Relaxed point defects in NbO3K3F3Tl (P4mm)

Each is one defect in a periodic cell, named by the atoms that it adds and removes. Nearby atoms may have rearranged, and its site needn't be the most stable one. Unless it was free, the lattice is the bulk crystal's, which may come from another functional.

One interstitial H atom (F30HK30Nb10O30Tl10, charge +1), loosely relaxed in r2SCAN+rVV10:
111
Lattice="7.8432 3.9216 0 -3.9216 7.8432 0 -3.9216 0 24.2609" pbc="T T T"
K 1.959 1.938 1.817
K 1.958 9.785 1.849
K -1.948 5.893 1.887
K 1.983 5.861 1.856
K 5.876 5.868 1.865
O 0.011 3.91 2.096
O 3.901 3.898 2.095
O -3.957 7.826 2.093
O 0.041 7.832 2.093
O 3.942 7.841 2.093
Nb 0.006 3.881 3.938
Nb 3.855 3.889 3.937
Nb -4.054 7.788 3.933
Nb 0.143 7.798 3.933
Nb 3.996 7.807 3.934
O 0.072 1.935 4.186
O -1.935 3.864 4.218
O 5.84 3.888 4.21
O 1.936 3.985 4.238
O -0.09 5.905 4.179
O 3.91 5.876 4.178
O 2.009 7.925 4.206
O -1.958 8.006 4.229
H -1.945 8.982 4.249
O -0.115 9.788 4.195
O 4.062 9.82 4.186
F -0.004 3.93 6.177
F 3.923 3.914 6.175
F -3.937 7.844 6.157
F 0.025 7.843 6.157
F 3.927 7.85 6.158
K -1.963 1.946 6.266
K -1.947 5.9 6.264
K 1.975 5.884 6.275
K 1.959 9.797 6.286
K 1.946 2.039 6.443
F -1.97 1.926 8.909
F -1.964 5.849 8.909
F 1.947 5.859 8.911
Tl -3.93 7.825 8.943
Tl 0.003 7.83 8.943
Tl 3.922 7.832 8.923
F 1.955 9.783 8.916
F 1.954 1.927 8.998
Tl -0.025 3.929 8.954
Tl 3.93 3.924 8.96
K -1.954 1.958 11.507
K 1.959 1.957 11.548
F -0.009 3.927 11.512
F 3.93 3.918 11.512
K -1.967 5.881 11.507
K 1.967 5.873 11.507
F -3.927 7.835 11.502
F 0.004 7.831 11.502
F 3.924 7.833 11.493
K 1.964 9.79 11.509
F -1.954 1.962 14.067
K -3.917 3.919 14.13
K 0 3.927 14.136
K 3.93 3.922 14.137
F -1.962 5.887 14.068
F 1.966 5.882 14.067
K -3.923 7.841 14.134
K 0.006 7.839 14.135
F -1.959 9.805 14.093
F 1.964 9.799 14.068
Tl -1.962 1.969 16.724
F -3.925 3.936 16.736
F -0.001 3.936 16.74
F 3.927 3.936 16.741
Tl -1.965 5.891 16.724
Tl 1.96 5.885 16.724
F -3.925 7.861 16.739
F 0.001 7.851 16.739
Tl -1.961 9.811 16.733
Tl 1.96 9.808 16.724
K -3.93 3.938 19.336
K -0.008 3.937 19.337
K 3.914 3.936 19.338
K -3.93 7.86 19.337
K -0.006 7.859 19.338
F -1.969 1.978 19.382
F -5.887 5.9 19.379
F -1.966 5.902 19.38
F 1.956 5.901 19.379
F -1.968 9.821 19.389
K -1.963 1.961 21.921
K -5.884 5.883 21.919
K -1.959 5.883 21.92
K 1.963 5.882 21.919
K -1.961 9.8 21.925
O -3.926 3.92 22.092
O 0.001 3.92 22.086
O 3.924 3.915 22.092
O -3.924 7.834 22.09
O 0.009 7.839 22.093
Nb -3.922 3.917 23.93
Nb 0.002 3.915 23.923
Nb 3.921 3.913 23.93
Nb -3.918 7.833 23.928
Nb 0.007 7.838 23.932
O -3.923 1.952 24.2
O -1.959 3.911 24.188
O 1.961 3.909 24.193
O -3.916 5.875 24.206
O 0.006 5.874 24.203
O -5.88 7.832 24.204
O -1.956 7.832 24.19
O 1.965 7.839 24.205
O -3.919 9.795 24.193
O 0.003 9.797 24.204

One interstitial H atom (F30HK30Nb10O30Tl10, charge -1), relaxed in r2SCAN+rVV10:
111
Lattice="7.8432 3.9216 0 -3.9216 7.8432 0 -3.9216 0 24.2609" pbc="T T T"
K 1.961 1.963 1.912
K -1.956 5.88 1.912
K 1.961 5.886 1.912
K 5.888 5.878 1.913
K 1.964 9.804 1.914
O 0.001 3.921 2.042
O 3.911 3.919 2.033
O -3.904 7.844 2.041
O -0.015 7.841 2.043
O 3.934 7.843 2.033
Nb 0.004 3.918 3.912
Nb 3.923 3.915 3.903
Nb -3.914 7.841 3.911
Nb 0.001 7.837 3.911
Nb 3.93 7.841 3.903
O -1.96 3.92 4.148
O 1.958 3.926 4.148
O 5.878 3.92 4.11
O 3.916 5.881 4.146
O 1.962 7.844 4.112
O -0.012 9.802 4.148
O 3.921 9.803 4.147
O -0.004 1.96 4.153
O -0.009 5.882 4.154
O -1.962 7.844 4.184
F 0 3.919 6.12
F 3.929 3.916 6.109
F -4 7.843 6.11
F 0.074 7.839 6.115
F 3.915 7.843 6.11
K -1.973 1.97 6.22
K 1.975 5.865 6.217
K 1.96 9.797 6.183
K 1.972 1.951 6.293
K -1.974 5.891 6.29
H -1.973 7.869 8.113
F -1.986 2.259 8.833
F 2.049 5.568 8.833
Tl -0.019 7.746 8.828
Tl -3.934 7.88 8.833
F 1.937 9.751 8.788
Tl 0.001 3.942 8.885
Tl 4.095 3.981 8.88
Tl 3.767 7.762 8.882
F 2.174 2.388 8.963
F -2.209 5.506 8.958
K -1.93 1.944 11.418
K 1.937 5.884 11.419
K 1.959 9.792 11.396
K 1.973 1.961 11.473
K -1.971 5.865 11.477
F 0.002 3.911 11.579
F 3.937 3.93 11.575
F -3.845 7.829 11.593
F -0.068 7.849 11.593
F 3.914 7.817 11.578
F -1.951 1.957 14.097
K -3.923 3.91 14.122
K 0.006 3.916 14.127
K 3.93 3.926 14.122
F -1.956 5.864 14.131
F 1.956 5.881 14.096
K -3.915 7.836 14.128
K 0.002 7.843 14.128
F -1.956 9.813 14.129
F 1.964 9.8 14.083
Tl -1.96 1.965 16.729
Tl -1.963 5.883 16.737
Tl 1.959 5.88 16.729
Tl -1.956 9.807 16.737
Tl 1.964 9.804 16.723
F -3.921 3.927 16.767
F 0.006 3.926 16.772
F 3.934 3.928 16.767
F 0.01 7.845 16.768
F -3.92 7.854 16.768
F -1.967 1.972 19.4
K -3.927 3.933 19.387
K -0.007 3.934 19.392
K 3.917 3.933 19.387
F -5.884 5.894 19.397
F -1.962 5.896 19.406
F 1.958 5.896 19.399
K -3.926 7.856 19.388
K -0.006 7.856 19.387
F -1.967 9.818 19.406
K -1.961 1.968 21.983
K -5.883 5.889 21.981
K -1.96 5.889 21.984
K 1.959 5.889 21.982
K -1.961 9.81 21.984
O -3.922 3.925 22.109
O 0.003 3.924 22.112
O 3.92 3.925 22.111
O -3.92 7.846 22.111
O -0.001 7.847 22.111
Nb -3.921 3.923 23.969
Nb 0.001 3.923 23.974
Nb 3.922 3.923 23.972
Nb -3.921 7.845 23.972
Nb 0.002 7.845 23.973
O -3.92 1.962 24.2
O 0.003 1.961 24.201
O -1.96 3.921 24.19
O 1.962 3.921 24.199
O -3.919 5.883 24.2
O 0.002 5.883 24.198
O -5.881 7.844 24.189
O -1.96 7.843 24.198
O 1.963 7.843 24.191
O 0.002 9.805 24.2

One interstitial H atom (F30HK30Nb10O30Tl10, atomic moments summing to 0.9 μB), loosely relaxed in r2SCAN+rVV10:
111
Lattice="7.8432 3.9216 0 -3.9216 7.8432 0 -3.9216 0 24.2609" pbc="T T T"
K 1.958 1.95 1.837
K -1.95 5.896 1.911
K 1.981 5.866 1.886
K 5.875 5.876 1.893
K 1.96 9.793 1.882
O 0.009 3.912 2.065
O 3.898 3.9 2.056
O -3.953 7.831 2.06
O 0.037 7.832 2.059
O 3.945 7.846 2.056
Nb 0 3.9 3.922
Nb 3.861 3.911 3.914
Nb -4.053 7.809 3.914
Nb 0.141 7.814 3.912
Nb 3.989 7.826 3.913
O 0.027 1.931 4.179
O -1.935 3.876 4.232
O 1.937 3.931 4.25
O 5.833 3.863 4.204
O -0.048 5.895 4.175
O 3.917 5.871 4.159
O 2.013 7.885 4.201
O -1.96 7.989 4.232
H -1.923 8.964 4.24
O -0.083 9.774 4.192
O 4.023 9.82 4.186
K -1.969 1.946 6.206
F -0.006 3.928 6.214
F 3.923 3.918 6.205
K -1.949 5.896 6.209
K 1.976 5.879 6.209
F -3.936 7.846 6.186
F 0.023 7.833 6.183
F 3.928 7.838 6.19
K 1.959 9.794 6.215
K 1.947 2.047 6.369
F -1.969 1.913 8.884
F 1.958 1.91 8.939
Tl -0.024 3.931 8.892
Tl 3.936 3.927 8.892
F -1.961 5.837 8.883
F 1.951 5.844 8.881
Tl -3.932 7.825 8.88
Tl 0.008 7.826 8.88
Tl 3.918 7.832 8.865
F 1.955 9.77 8.883
K -1.957 1.964 11.488
K 1.96 1.961 11.499
F -0.008 3.931 11.536
F 3.929 3.922 11.533
K -1.971 5.886 11.488
K 1.964 5.877 11.488
F -3.929 7.841 11.527
F 0.002 7.835 11.526
F 3.921 7.839 11.526
K 1.96 9.794 11.488
F -1.956 1.962 14.075
K -3.918 3.92 14.134
K 0.001 3.926 14.136
K 3.928 3.922 14.136
F -1.962 5.886 14.076
F 1.965 5.883 14.075
K -3.922 7.843 14.134
K 0.005 7.841 14.135
F -1.959 9.805 14.083
F 1.964 9.8 14.075
Tl -1.963 1.971 16.744
Tl -1.966 5.891 16.745
Tl 1.958 5.886 16.744
Tl -1.962 9.811 16.747
Tl 1.958 9.811 16.745
F -3.928 3.946 16.761
F 0 3.942 16.764
F 3.925 3.946 16.763
F -3.924 7.869 16.761
F -0.001 7.861 16.763
F -1.967 1.974 19.387
K -3.928 3.934 19.377
K -0.005 3.934 19.377
K 3.915 3.933 19.377
F -5.886 5.895 19.387
F -1.964 5.897 19.387
F 1.958 5.897 19.386
K -3.928 7.856 19.376
K -0.004 7.855 19.379
F -1.966 9.816 19.392
K -1.961 1.963 21.964
K -5.884 5.883 21.964
K -1.958 5.884 21.964
K 1.962 5.884 21.964
K -1.96 9.802 21.967
O -3.925 3.922 22.103
O 0.004 3.921 22.099
O 3.924 3.918 22.103
O -3.922 7.834 22.101
O 0.006 7.84 22.106
Nb -3.922 3.919 23.955
Nb 0.002 3.918 23.951
Nb 3.922 3.916 23.955
Nb -3.917 7.836 23.953
Nb 0.006 7.841 23.959
O -3.923 1.956 24.193
O -1.959 3.914 24.182
O 1.961 3.912 24.191
O -3.918 5.877 24.201
O 0.005 5.877 24.197
O -5.88 7.837 24.201
O -1.957 7.836 24.19
O 1.965 7.841 24.198
O -3.92 9.797 24.187
O 0.004 9.8 24.196
